Relaxed structures from a DFT study of an ordered monolayer of the thiol C11H22S (R-SH → RS* + H*, R = undec-10-enyl, H* on a surface anion) on bare anatase TiO2(101)

They can include metastable forms, forms that only their symmetry keeps from distorting, and reference structures, such as a clean host or a free molecule. Many lattices were held, and may come from another functional. Learned potentials proposed many of the starting structures, and made any amorphous part.

A slab (22 C, 44 H, 32 O, 2 S and 16 Ti atoms), relaxed in rev-vdW-DF2 with the first 12 atoms held:
116
Lattice="1.8875 5.1237 0 -7.5501 0 0 0 0 48" pbc="T T F"
O -3.777 1.525 1
O -0.002 1.525 1
O -5.664 3.627 1.66
O -1.889 3.627 1.66
Ti -3.776 3.12 1.879
Ti -0.001 3.12 1.879
Ti -3.777 0.345 2.408
Ti -0.002 0.345 2.408
O -3.777 5.083 2.402
O -0.002 5.083 2.402
O -3.776 2.171 3.378
O -0.001 2.171 3.378
O -5.666 5.035 4.476
O -1.889 5.033 4.483
Ti -3.775 1.64 5.331
Ti -0.008 1.665 5.321
O -5.666 2.07 5.39
O -1.891 2.068 5.398
O -3.778 3.567 5.984
O -0.003 3.565 5.979
Ti -5.66 3.934 6.048
Ti -1.895 3.936 6.088
O -3.782 0.63 6.894
O -0.006 0.63 6.884
O -5.668 3.549 8.032
O -1.885 3.544 8.045
Ti -0.016 0.25 8.8
Ti -3.776 0.19 8.85
O -5.67 0.618 8.927
O -1.895 0.609 8.938
O -3.782 2.101 9.527
O -0.004 2.098 9.534
Ti -5.656 2.476 9.602
Ti -1.902 2.472 9.697
O -5.675 4.309 10.411
O -1.914 4.294 10.437
O -5.641 2.119 11.587
O -1.901 2.078 11.594
Ti -5.73 4.004 12.294
Ti -1.898 3.846 12.425
O -3.797 4.33 12.487
O -0.031 4.296 12.473
O -0.014 0.659 13.139
Ti -5.667 1.051 13.11
O -3.803 0.667 13.164
Ti -1.941 1.086 13.345
O -1.924 2.809 13.98
O -5.745 2.856 13.973
H -6.203 3.325 14.719
H -2.405 4.736 15.537
S -1.881 0.007 15.582
S -5.578 0.092 15.64
H -0.416 1.879 16.057
H -4.273 2.068 16.055
C -1.263 1.416 16.588
C -5.071 1.554 16.614
H -5.944 2.225 16.637
H -2.058 2.181 16.6
H -0.003 0.353 17.991
H -3.761 0.521 17.981
C -0.863 1.047 18.014
C -4.632 1.2 18.028
H 0.28 2.868 18.302
H -3.48 3.015 18.288
H -1.685 0.498 18.51
H -5.435 0.645 18.544
C -0.518 2.305 18.821
C -4.284 2.465 18.814
H -1.393 2.984 18.818
H -5.156 3.146 18.809
H -6.769 1.372 20.286
H -2.988 1.521 20.269
C -0.099 2.042 20.268
C -3.866 2.194 20.257
H 1.029 3.873 20.5
H -2.737 4.022 20.498
H -0.902 1.492 20.796
H -4.672 1.645 20.779
C 0.223 3.33 21.029
C -3.543 3.475 21.023
H -0.655 4.003 20.995
H -4.423 4.147 20.996
H -6.044 2.435 22.526
H -2.264 2.559 22.509
C 0.631 3.111 22.487
C -3.138 3.238 22.477
H 1.771 4.937 22.677
H -1.998 5.063 22.683
H -0.179 2.581 23.023
H -3.951 2.706 23.004
H -5.57 0.086 23.173
C 0.96 4.413 23.218
C -2.809 4.532 23.219
H 0.086 5.091 23.166
H -5.317 3.541 24.737
H -1.536 3.641 24.726
C 1.369 4.228 24.68
C -2.401 4.328 24.678
H -6.904 0.91 24.758
H -3.131 1.014 24.78
H 0.557 3.732 25.244
H -3.213 3.824 25.233
H -1.012 1.127 25.327
C -0.154 0.432 25.359
C -3.928 0.523 25.376
H -4.79 1.214 25.359
C -7.23 0.285 26.773
C -3.451 0.35 26.786
H -4.566 4.652 26.947
H -0.768 4.733 26.939
H -4.697 1.781 27.738
H -0.886 1.777 27.684
C -3.902 1.037 27.839
C -0.11 1.015 27.806
H -3.495 0.876 28.839
H 0.295 0.875 28.81

A slab (22 C, 44 H, 32 O, 2 S and 16 Ti atoms), relaxed in rev-vdW-DF2 with the first 12 atoms held:
116
Lattice="1.8875 5.1237 0 -7.5501 0 0 0 0 48" pbc="T T F"
O -3.777 1.525 1
O -0.002 1.525 1
O -5.664 3.627 1.66
O -1.889 3.627 1.66
Ti -3.776 3.12 1.879
Ti -0.001 3.12 1.879
Ti -3.777 0.345 2.408
Ti -0.002 0.345 2.408
O -3.777 5.083 2.402
O -0.002 5.083 2.402
O -3.776 2.171 3.378
O -0.001 2.171 3.378
O -5.664 5.032 4.486
O -1.889 5.036 4.47
Ti -0.004 1.642 5.321
Ti -3.779 1.664 5.336
O -5.668 2.071 5.395
O -1.887 2.067 5.393
O -3.777 3.563 5.982
O -0.002 3.57 5.982
Ti -1.883 3.948 6.035
Ti -5.668 3.927 6.087
O -3.792 0.626 6.885
O 0.006 0.628 6.896
O -1.884 3.545 8.01
O -5.664 3.537 8.058
Ti -0.007 0.195 8.816
Ti -3.78 0.223 8.854
O -1.89 0.607 8.912
O -5.673 0.601 8.959
O -3.781 2.093 9.511
O -0.001 2.095 9.542
Ti -1.884 2.5 9.559
Ti -5.672 2.443 9.709
O -5.69 4.297 10.442
O -1.906 4.273 10.416
O -1.913 2.05 11.512
O -5.613 2.087 11.646
Ti -5.695 3.896 12.333
Ti -1.894 3.891 12.447
O -0.025 4.265 12.431
O -3.804 4.3 12.503
Ti -1.918 1.114 13.033
O -3.76 0.604 13.239
O -0.056 0.587 13.265
Ti -5.711 0.955 13.358
O -1.901 2.73 13.906
O -5.811 2.846 14.008
H 1.113 3.09 14.754
S -5.613 0.316 15.643
H -4.534 2.466 15.982
H -3.381 1.142 16.149
H -1.278 4.098 16.13
C -4.407 1.459 16.415
S -0.194 3.348 16.46
H -1.301 0.445 17.051
H -5.748 4.321 17.278
C 0.743 4.561 17.468
C -4.599 1.482 17.929
H -5.645 1.768 18.152
H -3.776 3.46 18.25
H -4.476 0.457 18.33
H -2.594 2.164 18.411
C -3.641 2.435 18.646
C 0.45 4.518 18.964
H -0.6 4.806 19.156
H 0.56 3.48 19.33
H -0.604 1.353 19.37
H -6.993 0.029 19.505
C -0.487 0.314 19.736
C -3.851 2.429 20.16
H -4.898 2.707 20.388
H -3.726 1.395 20.541
H -3.037 4.395 20.553
H -1.856 3.087 20.679
C -2.903 3.357 20.917
C -0.697 0.276 21.249
H -1.739 0.564 21.487
H 1.306 4.357 21.608
H 0.142 2.226 21.672
H -6.239 0.903 21.766
C 0.268 1.18 22.017
C -3.101 3.324 22.433
H -4.146 3.6 22.677
H -4.167 0.161 22.832
H -2.97 2.285 22.795
H -1.098 3.974 22.909
C -2.137 4.243 23.182
C 0.074 1.121 23.531
H -0.972 1.387 23.775
H -7.342 0.076 23.877
H 0.868 3.081 23.982
H -5.482 1.787 24.053
C -6.531 2.033 24.311
C -2.278 4.195 24.703
H -2.153 3.15 25.049
H -3.299 4.496 25
H -0.243 4.791 25.029
H -3.273 1.014 25.118
C -1.243 5.08 25.409
C -6.711 1.94 25.826
H -0.216 2.138 26.095
H -6.505 0.904 26.158
H -4.754 2.721 26.244
H -6.03 3.948 26.347
C -5.791 2.897 26.595
C -1.239 4.958 26.904
H -1.282 3.935 27.303
H -2.972 1.891 27.421
C -3.028 0.853 27.762
C -5.844 2.702 28.081
H -5.752 1.663 28.424
H 1.474 4.725 28.678
H -2.996 0.69 28.841
C -5.978 3.679 28.982
H -5.995 3.468 30.053

A slab (22 C, 44 H, 32 O, 2 S and 16 Ti atoms), relaxed in rev-vdW-DF2 with the first 12 atoms held:
116
Lattice="1.8875 5.1237 0 -7.5501 0 0 0 0 48" pbc="T T F"
O -3.777 1.525 1
O -0.002 1.525 1
O -5.664 3.627 1.66
O -1.889 3.627 1.66
Ti -3.776 3.12 1.879
Ti -0.001 3.12 1.879
Ti -3.777 0.345 2.408
Ti -0.002 0.345 2.408
O -3.777 5.083 2.402
O -0.002 5.083 2.402
O -3.776 2.171 3.378
O -0.001 2.171 3.378
O -5.664 5.036 4.485
O -1.889 5.036 4.485
Ti -3.78 1.649 5.317
Ti -0.005 1.65 5.317
O -5.667 2.072 5.397
O -1.892 2.072 5.396
O -3.779 3.567 5.989
O -0.004 3.567 5.989
Ti -5.666 3.927 6.09
Ti -1.891 3.927 6.091
O -3.786 0.642 6.89
O -0.011 0.642 6.891
O -5.664 3.568 8.054
O -1.889 3.567 8.054
Ti -3.786 0.244 8.802
Ti -0.01 0.247 8.802
O -5.675 0.639 8.942
O -1.901 0.639 8.942
O -3.785 2.121 9.548
O -0.009 2.12 9.547
Ti -5.672 2.48 9.702
Ti -1.899 2.478 9.703
O -5.699 4.347 10.426
O -1.923 4.346 10.426
O -5.656 2.17 11.624
O -1.881 2.169 11.624
Ti -5.698 3.981 12.3
Ti -1.923 3.981 12.301
O -3.816 4.345 12.511
O -0.04 4.343 12.514
O -3.809 0.709 13.081
O -0.035 0.71 13.082
Ti -5.722 1.031 13.308
Ti -1.947 1.03 13.311
O -5.745 2.904 14.008
O -1.974 2.904 14.009
H -6.09 3.389 14.799
H -2.322 3.391 14.798
S -5.655 0.146 15.544
S -1.879 0.145 15.545
H -4.167 1.983 16.044
H -0.391 1.982 16.042
C -5.021 1.526 16.568
C -1.244 1.525 16.567
H -5.818 2.288 16.623
H -2.042 2.288 16.622
H -3.772 0.41 17.932
H 0.005 0.411 17.932
C -4.62 1.117 17.982
C -0.843 1.118 17.981
H -3.434 2.905 18.283
H 0.341 2.906 18.284
H -5.451 0.578 18.472
H -1.674 0.578 18.471
C -4.248 2.36 18.798
C -0.473 2.361 18.798
H -5.107 3.058 18.798
H -1.332 3.059 18.798
C -3.837 2.08 20.243
C -0.063 2.08 20.243
H -6.741 1.399 20.259
H -2.965 1.399 20.259
H -2.696 3.903 20.473
H 1.079 3.903 20.473
H -4.649 1.54 20.766
H -0.875 1.54 20.765
C -3.503 3.364 21.006
C 0.271 3.365 21.005
H -4.378 4.041 20.975
H -0.603 4.042 20.974
H -5.991 2.473 22.501
H -2.215 2.472 22.501
C -3.092 3.146 22.462
C 0.682 3.147 22.462
H -1.962 4.98 22.638
H 1.812 4.981 22.637
H -3.901 2.617 23
H -0.127 2.618 23
H -5.532 0.001 23.135
H -1.758 0.002 23.134
C -2.767 4.453 23.186
C 1.008 4.454 23.185
C -2.348 4.28 24.647
C 1.427 4.283 24.646
H -6.866 0.978 24.7
H -3.092 0.976 24.704
H -5.25 3.606 24.703
H -1.474 3.604 24.702
H -3.15 3.777 25.218
H 0.624 3.782 25.218
C -3.883 0.494 25.314
C -0.107 0.498 25.31
H -4.75 1.178 25.281
H -0.974 1.183 25.275
C -7.174 0.373 26.724
C -3.399 0.366 26.727
H -0.722 4.747 26.903
H -4.497 4.755 26.902
H -4.621 1.85 27.628
H -0.849 1.856 27.623
C -0.06 1.109 27.75
C -3.833 1.101 27.754
H -3.419 0.977 28.757
H 0.353 0.987 28.754

A slab (22 C, 44 H, 48 O, 2 S and 24 Ti atoms), relaxed in rev-vdW-DF2 with the first 18 atoms held:
140
Lattice="-5.6626 -5.1237 0 5.6626 -5.1237 0 0 0 48" pbc="T T F"
O -0.002 -8.722 1
O -1.889 -3.598 1
O 1.886 -3.598 1
O -1.889 -6.62 1.66
O 1.886 -6.62 1.66
O -0.002 -1.496 1.66
Ti -0.001 -7.128 1.878
Ti -1.889 -2.004 1.878
Ti 1.886 -2.004 1.878
Ti -0.002 -9.903 2.408
O -3.777 -5.164 2.402
O -0.002 -5.164 2.402
O 3.773 -5.164 2.402
Ti -1.89 -4.779 2.408
Ti 1.885 -4.779 2.408
O -0.001 -8.077 3.378
O -1.889 -2.953 3.378
O 1.886 -2.953 3.378
O -1.891 -5.21 4.469
O 1.886 -5.212 4.474
O -0.003 -0.09 4.476
Ti -0.004 -8.594 5.338
Ti -1.89 -3.457 5.337
Ti 1.883 -3.467 5.337
O -1.891 -8.177 5.391
O 1.884 -8.177 5.391
O -0.003 -3.052 5.391
O -3.778 -6.681 5.981
O -0.004 -6.68 5.975
O 3.772 -6.681 5.982
Ti -1.891 -6.296 6.029
Ti 1.881 -6.302 6.046
Ti -0.001 -1.175 6.053
O -0.002 -9.627 6.891
O -1.889 -4.499 6.886
O 1.878 -4.505 6.889
O -1.888 -6.711 8.005
O 1.883 -6.724 8.023
O -0.007 -1.597 8.032
Ti -0.004 -10.062 8.865
Ti -1.891 -4.913 8.854
Ti 1.881 -4.934 8.854
O -3.781 -4.538 8.924
O -0.003 -4.541 8.937
O 3.77 -4.535 8.915
O -0.005 -8.167 9.516
Ti -1.893 -7.764 9.543
O -1.891 -3.048 9.526
O 1.881 -3.043 9.506
Ti 1.878 -7.775 9.599
Ti 0 -2.646 9.615
O -1.903 -5.997 10.416
O 1.893 -6.001 10.426
O -0.009 -0.871 10.437
O -1.902 -8.227 11.5
O 1.883 -8.251 11.56
O 0.007 -3.114 11.57
Ti -1.893 -6.371 12.429
Ti 1.878 -6.418 12.438
O -0.004 -5.994 12.441
O -3.785 -6.004 12.481
O 3.765 -6.025 12.481
Ti -0.013 -1.296 12.477
Ti 3.769 -4.04 13.011
Ti -3.803 -4.072 13.14
O -0.034 -9.678 13.244
O 1.908 -4.557 13.248
Ti 0.013 -4.062 13.151
O -1.893 -4.558 13.263
O -1.872 -7.547 13.908
O 1.833 -7.525 13.938
O 0.002 -2.408 13.965
H 0.012 -6.472 15.128
H 2.371 -5.648 15.546
S 0.009 -5.209 15.632
H -2.825 -5.894 15.668
S -3.89 -5.06 15.783
H -2.277 -3.273 15.814
H 2.326 -3.195 15.913
C 1.703 -5.231 16.314
C -3.02 -3.642 16.538
H 1.856 -7.997 16.603
C 2.157 -3.853 16.782
H 4.211 -4.522 17.02
H 1.687 -5.927 17.169
H -1.277 -7.2 17.342
H 1.37 -3.378 17.397
H -0.936 -2.342 17.46
C 3.433 -4.005 17.617
H -1.712 -4.773 17.827
C -2.377 -3.896 17.894
C -1.659 -7.825 18.171
C -1.558 -2.671 18.317
H 3.425 -6.949 18.537
H 3.212 -4.679 18.469
H -3.147 -4.134 18.65
H 0.223 -8.742 18.725
H -2.466 -7.24 18.654
H 0.611 -6.273 18.899
H 0.757 -1.367 18.993
C -0.543 -8.086 19.186
H 0.009 -3.784 19.3
C -0.651 -2.922 19.519
C 0.126 -6.824 19.728
C 0.206 -1.712 19.891
H -0.959 -8.663 20.036
H -0.649 -6.141 20.126
H -0.449 -0.87 20.186
H 1.899 -7.84 20.448
H -1.264 -3.222 20.39
H -2.987 -5.648 20.464
H 2.447 -5.398 20.532
H 1.844 -2.855 20.729
C 1.151 -7.116 20.824
C 1.201 -2.001 21.017
C 1.866 -5.871 21.348
C -3.578 -5.926 21.359
H -4.214 -5.049 21.582
H 0.639 -7.623 21.666
H 1.119 -5.121 21.665
H -1.171 -4.741 21.878
H 0.652 -2.33 21.922
H 3.614 -6.849 22.214
H -1.998 -7.063 22.307
C -2.626 -6.179 22.528
C 2.801 -6.169 22.529
C -1.724 -4.971 22.811
H -2.34 -4.081 23.032
C 3.379 -4.932 23.147
H -0.23 -0.343 23.106
H 2.216 -6.713 23.298
H -3.205 -6.43 23.437
C 4.679 -4.718 23.369
H 2.651 -4.163 23.436
H -0.626 -8.922 23.839
H -0.154 -6.12 23.862
C -0.733 -5.187 23.913
C -0.504 -4.336 24.918
H -1.061 -3.398 25.007
H 0.241 -4.542 25.688

A slab (22 C, 44 H, 48 O, 2 S and 24 Ti atoms), relaxed in rev-vdW-DF2 with the first 18 atoms held:
140
Lattice="-9.4376 5.1237 0 -1.8875 -5.1237 0 0 0 48" pbc="T T F"
O -1.889 -3.598 1
O -7.552 1.525 1
O -3.777 1.525 1
O -7.552 -1.496 1.66
O -3.777 -1.496 1.66
O -9.44 3.627 1.66
Ti -5.664 -2.004 1.878
Ti -1.889 -2.004 1.878
Ti -7.551 3.12 1.878
Ti -1.89 -4.779 2.408
O -9.439 -0.04 2.402
O -5.664 -0.04 2.402
O -1.889 -0.04 2.402
Ti -7.552 0.345 2.408
Ti -3.777 0.345 2.408
O -5.664 -2.953 3.378
O -1.889 -2.953 3.378
O -7.552 2.171 3.378
O -7.555 -0.094 4.486
O -3.776 -0.088 4.469
O -9.436 5.031 4.478
Ti -1.885 -3.474 5.336
Ti -7.554 1.645 5.321
Ti -3.776 1.663 5.336
O -3.775 -3.056 5.39
O -9.436 2.064 5.398
O -5.667 2.067 5.395
O -5.665 -1.562 5.979
O -1.887 -1.56 5.981
Ti -3.773 -1.177 6.03
O -7.551 3.563 5.988
Ti -7.558 -1.198 6.081
Ti -9.437 3.943 6.06
O -1.883 -4.504 6.89
O -7.54 0.624 6.894
O -3.785 0.624 6.884
O -3.783 -1.584 8.004
O -9.435 3.531 8.038
O -7.554 -1.592 8.055
Ti -7.558 0.202 8.81
Ti -1.879 -4.929 8.862
Ti -3.771 0.22 8.852
O -9.434 0.602 8.924
O -1.883 0.601 8.907
O -5.667 0.597 8.963
O -5.666 -3.038 9.53
O -1.884 -3.036 9.52
Ti -3.765 -2.63 9.547
O -7.552 2.087 9.546
Ti -9.435 2.484 9.631
Ti -5.673 2.444 9.692
O -3.752 -0.862 10.404
O -7.568 -0.826 10.434
O -9.418 4.27 10.435
O -3.786 -3.089 11.506
O -9.457 2.028 11.587
O -5.676 2.107 11.642
Ti -7.554 -1.189 12.316
Ti -3.759 -1.241 12.434
O -1.889 -0.864 12.436
O -5.646 -0.757 12.39
O -9.429 -0.847 12.518
Ti -9.435 3.86 12.469
Ti -3.771 -4.018 13.028
Ti -9.46 1.092 13.189
O -1.919 -4.528 13.265
O -7.55 0.632 13.263
O -3.735 0.571 13.311
Ti -5.649 0.977 13.318
O -3.798 -2.394 13.892
O -9.44 2.78 13.956
O -5.479 2.854 13.995
H -6.816 -1.829 14.706
S -5.871 0.03 15.538
H -7.335 3.349 15.605
H -3.472 -0.251 15.664
S -9.604 0.605 15.859
H -8.266 0.798 16.027
H -4.454 -2.434 16.304
C -4.288 -0.295 16.403
C -7.72 3.983 16.418
H -8.784 3.733 16.565
C -4.323 -1.662 17.083
H -4.133 0.513 17.14
H -2.168 -1.867 17.262
H -6.836 1.676 17.421
H -7.738 -1.07 17.468
H -3.112 -4.116 17.699
H -5.208 -1.721 17.743
C -8.793 -1.309 17.696
C -3.066 -1.963 17.904
C -6.996 2.392 18.248
C -3.107 -3.366 18.515
H -9.123 -0.578 18.455
H -8.016 2.201 18.636
H -2.959 -1.21 18.71
H -10.431 1.58 18.944
H -4.947 2.277 18.911
H -5.987 -0.034 19.005
H -4.068 -3.497 19.054
C -5.958 2.102 19.331
H -9.561 4.425 19.265
C -1.957 -3.666 19.476
C -6.039 0.67 19.858
C -0.15 0.054 20.078
H -6.065 2.818 20.167
H -1.956 -2.917 20.293
H -7.032 0.505 20.321
H -3.952 0.452 20.38
H -5.066 -1.819 20.601
H -9.382 -0.124 20.617
H -1.137 -0.072 20.569
C -4.941 0.328 20.865
H -8.514 2.72 20.884
C -10.375 -0.245 21.096
C -5.06 -1.086 21.431
H -4.965 1.056 21.699
C -8.59 3.473 21.691
H -2.974 -1.449 21.9
H -6.041 -1.191 21.936
H -10.412 0.504 21.908
H -9.591 3.328 22.142
H -4.258 -3.601 22.344
H -6.523 3.375 22.308
C -3.951 -1.444 22.421
H -7.475 0.993 22.527
C -7.521 3.191 22.758
C -4.18 -2.8 23.101
H -3.884 -0.658 23.197
C -7.579 1.787 23.279
H -0.911 -0.049 23.547
H -5.163 -2.76 23.614
H -7.625 3.909 23.59
C -3.119 -3.15 24.102
C -2.529 -4.343 24.209
C -7.77 1.445 24.556
H -2.827 -2.347 24.792
H -7.813 0.399 24.869
H -1.763 -4.54 24.963
H -7.888 2.202 25.337

A slab (22 C, 44 H, 48 O, 2 S and 24 Ti atoms), relaxed in rev-vdW-DF2 with the first 18 atoms held:
140
Lattice="-5.6626 -5.1237 0 5.6626 -5.1237 0 0 0 48" pbc="T T F"
O -0.002 -8.722 1
O -1.889 -3.598 1
O 1.886 -3.598 1
O -1.889 -6.62 1.66
O 1.886 -6.62 1.66
O -0.002 -1.496 1.66
Ti -0.001 -7.128 1.878
Ti -1.889 -2.004 1.878
Ti 1.886 -2.004 1.878
Ti -0.002 -9.903 2.408
O -3.777 -5.164 2.402
O -0.002 -5.164 2.402
O 3.773 -5.164 2.402
Ti -1.89 -4.779 2.408
Ti 1.885 -4.779 2.408
O -0.001 -8.077 3.378
O -1.889 -2.953 3.378
O 1.886 -2.953 3.378
O -1.889 -5.206 4.475
O 1.888 -5.212 4.486
O -0.004 -0.088 4.488
Ti -0.004 -8.6 5.317
Ti -1.889 -3.45 5.336
Ti 1.89 -3.472 5.319
O -1.888 -8.173 5.393
O 1.883 -8.17 5.393
O 0.002 -3.046 5.396
O -3.774 -6.677 5.988
O -0.003 -6.675 5.985
O 3.773 -6.679 5.994
Ti -1.887 -6.291 6.042
Ti 1.878 -6.316 6.088
Ti 0.006 -1.195 6.098
O 0.01 -9.606 6.894
O -1.888 -4.481 6.888
O 1.879 -4.486 6.892
O -1.885 -6.676 8.018
O 1.889 -6.692 8.06
O -0.008 -1.564 8.059
Ti -0.002 -10.021 8.806
Ti 1.89 -4.894 8.808
Ti -1.887 -4.864 8.856
O -3.779 -4.483 8.946
O 3.777 -4.487 8.917
O 0.004 -4.489 8.95
O 1.887 -3.003 9.532
O 0.001 -8.128 9.554
Ti -1.886 -7.718 9.565
O -1.887 -3.012 9.566
Ti 1.876 -7.773 9.712
Ti 0.014 -2.658 9.731
O -1.888 -5.931 10.416
O 1.889 -5.914 10.431
O 0.017 -0.793 10.43
O -1.913 -8.12 11.519
O 1.908 -8.102 11.665
O -0.013 -2.981 11.657
Ti 1.896 -6.291 12.317
Ti -0.014 -1.148 12.313
Ti -1.88 -6.279 12.44
O -0.002 -5.833 12.445
O 3.776 -5.937 12.457
O -3.755 -5.834 12.468
Ti 3.78 -3.94 13.036
O -0.039 -9.557 13.143
O 1.933 -4.462 13.235
O -1.874 -4.476 13.426
Ti -3.778 -4.093 13.392
Ti 0.043 -4.097 13.412
O -1.875 -7.437 13.899
O 1.792 -7.326 14.023
O 0.102 -2.194 14.013
H 1.407 -6.812 14.793
H 0.592 -1.752 14.762
H 4.254 -5.647 15.314
H -0.301 -8.405 15.472
S -4.164 -4.905 15.614
S 0.515 -4.903 15.625
H -1.619 -5.972 15.726
C -0.074 -9.244 16.145
C 4.41 -5.089 16.26
C -1.057 -5.35 16.439
H 3.493 -4.493 16.432
H -1.635 -4.431 16.606
H -2.536 -2.463 16.837
H 0.136 -8.82 17.141
H -2.385 -7.555 17.219
H -0.214 -1.617 17.223
C 4.581 -6.079 17.415
H -0.006 -6.814 17.641
C 3.341 -6.923 17.699
C -0.86 -6.121 17.744
H 2.46 -6.26 17.794
C -2.124 -6.919 18.086
H -2.979 -6.228 18.204
H 4.833 -5.501 18.327
H -3.591 -4.171 18.458
H -0.596 -5.431 18.566
H 2.275 -4.205 18.706
H -1.281 -3.281 18.891
C -2.173 -2.627 18.976
H -1.108 -8.442 19.249
C -2 -7.79 19.334
C -3.401 -3.476 19.299
H 1.372 -7.944 19.362
C 2.424 -3.531 19.573
H 1.527 -2.881 19.597
H -1.969 -1.944 19.824
H -4.693 -5.786 20.003
H -1.822 -7.149 20.218
H 1.162 -5.966 20.274
H -2.372 -4.916 20.542
C -3.272 -4.273 20.597
C -4.497 -5.141 20.882
H 3.377 -5.004 20.854
C 2.481 -4.353 20.862
H 0.272 -9.622 20.992
H 0.334 -4.563 20.955
C 1.229 -5.204 21.074
H -3.102 -3.579 21.444
H -0.128 -2.406 21.398
H 2.607 -3.675 21.727
H -0.297 -7.39 21.851
H -3.415 -6.615 22.021
C -4.349 -6.027 22.126
C 0.162 -1.849 22.299
C 1.162 -5.887 22.44
H -0.986 -5.894 22.509
C -0.166 -6.63 22.642
H 2.008 -6.59 22.556
H -4.226 -5.405 23.031
H 1.278 -5.124 23.233
H -0.889 -9.221 23.351
C -0.519 -2.06 23.429
H -1.344 -2.775 23.474
C -0.309 -7.278 23.985
C -0.669 -8.549 24.186
H -0.273 -1.528 24.353
H -0.101 -6.636 24.852
H -0.77 -8.964 25.191

A slab (11 C, 22 H, 32 O, 1 S and 16 Ti atoms), relaxed in rev-vdW-DF2 with the first 12 atoms held:
82
Lattice="1.8875 5.1237 0 -7.5501 0 0 0 0 48" pbc="T T F"
O -3.777 1.525 1
O -0.002 1.525 1
O -5.664 3.627 1.66
O -1.889 3.627 1.66
Ti -3.776 3.12 1.878
Ti -0.001 3.12 1.878
Ti -3.777 0.345 2.408
Ti -0.002 0.345 2.408
O -3.777 5.083 2.402
O -0.002 5.083 2.402
O -3.776 2.171 3.378
O -0.001 2.171 3.378
O -5.666 5.033 4.477
O -1.891 5.035 4.47
Ti -3.78 1.663 5.339
Ti -0.004 1.652 5.336
O -5.668 2.068 5.393
O -1.89 2.068 5.393
O -3.779 3.565 5.976
O -0.004 3.567 5.979
Ti -1.89 3.951 6.032
Ti -5.669 3.944 6.053
O -3.783 0.619 6.887
O 0 0.616 6.891
O -5.668 3.521 8.031
O -1.895 3.53 8.011
Ti -3.782 0.201 8.862
Ti -0.004 0.183 8.856
O -5.669 0.579 8.937
O -1.891 0.587 8.916
O -3.781 2.076 9.516
O -0.004 2.075 9.519
Ti -5.672 2.468 9.616
Ti -1.888 2.482 9.555
O -5.673 4.248 10.433
O -1.883 4.245 10.424
O -1.902 2.002 11.514
O -5.666 2.002 11.574
Ti -5.662 3.835 12.447
Ti -1.901 3.847 12.461
O -0.006 4.219 12.475
O -3.776 4.259 12.457
Ti -1.886 1.062 13.027
Ti -5.658 1.061 13.173
O -3.762 0.541 13.297
O -0.022 0.568 13.258
O -1.912 2.674 13.917
O -5.616 2.738 13.953
H -4.527 4.006 15.307
S -5.994 0.124 15.683
H -3.236 1.326 15.812
H -2.025 4.039 15.814
C -2.532 4.758 16.476
C -3.535 0.844 16.761
H -0.898 1.908 16.858
H 0.101 4.715 17.02
H -4.1 1.605 17.332
H -2.795 4.247 17.417
C -2.3 0.413 17.558
C -1.299 1.538 17.821
H -6.18 2.41 17.921
H -7.237 0.179 18.297
H -1.814 2.394 18.297
H -0.743 5.107 18.524
C -0.146 1.092 18.719
C -6.621 2.161 18.907
H -3.994 3.135 19.225
H 0.46 3.094 19.27
H -5.008 0.833 19.5
H -0.552 0.8 19.709
C -5.522 1.738 19.881
C -4.496 2.834 20.165
H -5.023 3.738 20.528
H -5.988 1.433 20.839
H -2.862 1.553 20.829
C -3.44 2.419 21.199
H -0.656 2.547 21.316
C -2.514 3.536 21.575
C -1.18 3.467 21.588
H -0.563 4.319 21.885
H -3 4.477 21.865
H -3.973 2.075 22.109

A slab (11 C, 22 H, 32 O, 1 S and 16 Ti atoms), relaxed in rev-vdW-DF2 with the first 12 atoms held:
82
Lattice="1.8875 5.1237 0 -7.5501 0 0 0 0 48" pbc="T T F"
O -3.777 1.525 1
O -0.002 1.525 1
O -5.664 3.627 1.66
O -1.889 3.627 1.66
Ti -3.776 3.12 1.878
Ti -0.001 3.12 1.878
Ti -3.777 0.345 2.408
Ti -0.002 0.345 2.408
O -3.777 5.083 2.402
O -0.002 5.083 2.402
O -3.776 2.171 3.378
O -0.001 2.171 3.378
O -5.666 5.033 4.476
O -1.89 5.035 4.469
Ti -3.779 1.661 5.338
Ti -0.003 1.651 5.337
O -5.667 2.067 5.393
O -1.89 2.066 5.392
O -3.778 3.564 5.975
O -0.003 3.565 5.979
Ti -1.889 3.949 6.031
Ti -5.668 3.943 6.051
O -3.783 0.618 6.886
O 0.001 0.615 6.89
O -5.665 3.518 8.028
O -1.897 3.527 8.008
Ti -3.781 0.196 8.86
Ti -0.003 0.178 8.857
O -5.668 0.573 8.938
O -1.892 0.582 8.914
O -3.782 2.072 9.515
O -0.004 2.072 9.509
Ti -5.672 2.464 9.611
Ti -1.888 2.477 9.551
O -5.676 4.242 10.432
O -1.879 4.239 10.422
O -1.894 1.996 11.508
O -5.673 1.994 11.566
Ti -5.66 3.82 12.449
Ti -1.893 3.837 12.454
O -3.777 4.241 12.452
O -0.002 4.204 12.484
Ti -1.891 1.057 13.022
Ti -5.669 1.043 13.157
O -3.762 0.536 13.262
O -0.022 0.562 13.251
O -1.917 2.666 13.915
O -5.617 2.713 13.95
H -4.085 3.806 15.241
S -3.749 5.059 15.651
H -0.496 0.05 15.759
H 0.275 2.42 15.752
C -7.234 0.37 16.432
C 0.268 1.87 16.708
H -1.054 4.336 16.902
H -1.88 1.997 16.975
H -6.366 2.169 17.253
H -5.422 4.915 17.368
C -0.96 2.27 17.528
C -0.985 3.765 17.848
H -4.128 1.093 18.082
H -3.091 3.841 18.309
H -0.024 4.055 18.316
H -0.981 1.689 18.471
C -2.138 4.168 18.766
C -4.091 0.547 19.045
H -5.365 3.003 19.225
H -6.223 0.623 19.403
H -3.158 0.871 19.545
H -2.056 3.622 19.727
C -5.29 0.947 19.904
C -5.368 2.448 20.184
H 0.855 4.934 20.281
H 0.043 2.474 20.443
H -4.461 2.777 20.726
H -5.259 0.396 20.864
C 0.935 2.843 20.989
C 0.807 4.322 21.193
H -6.613 2.327 21.965
H -1.326 0.898 22.442
C 0.65 4.935 22.369
H 0.601 4.37 23.304
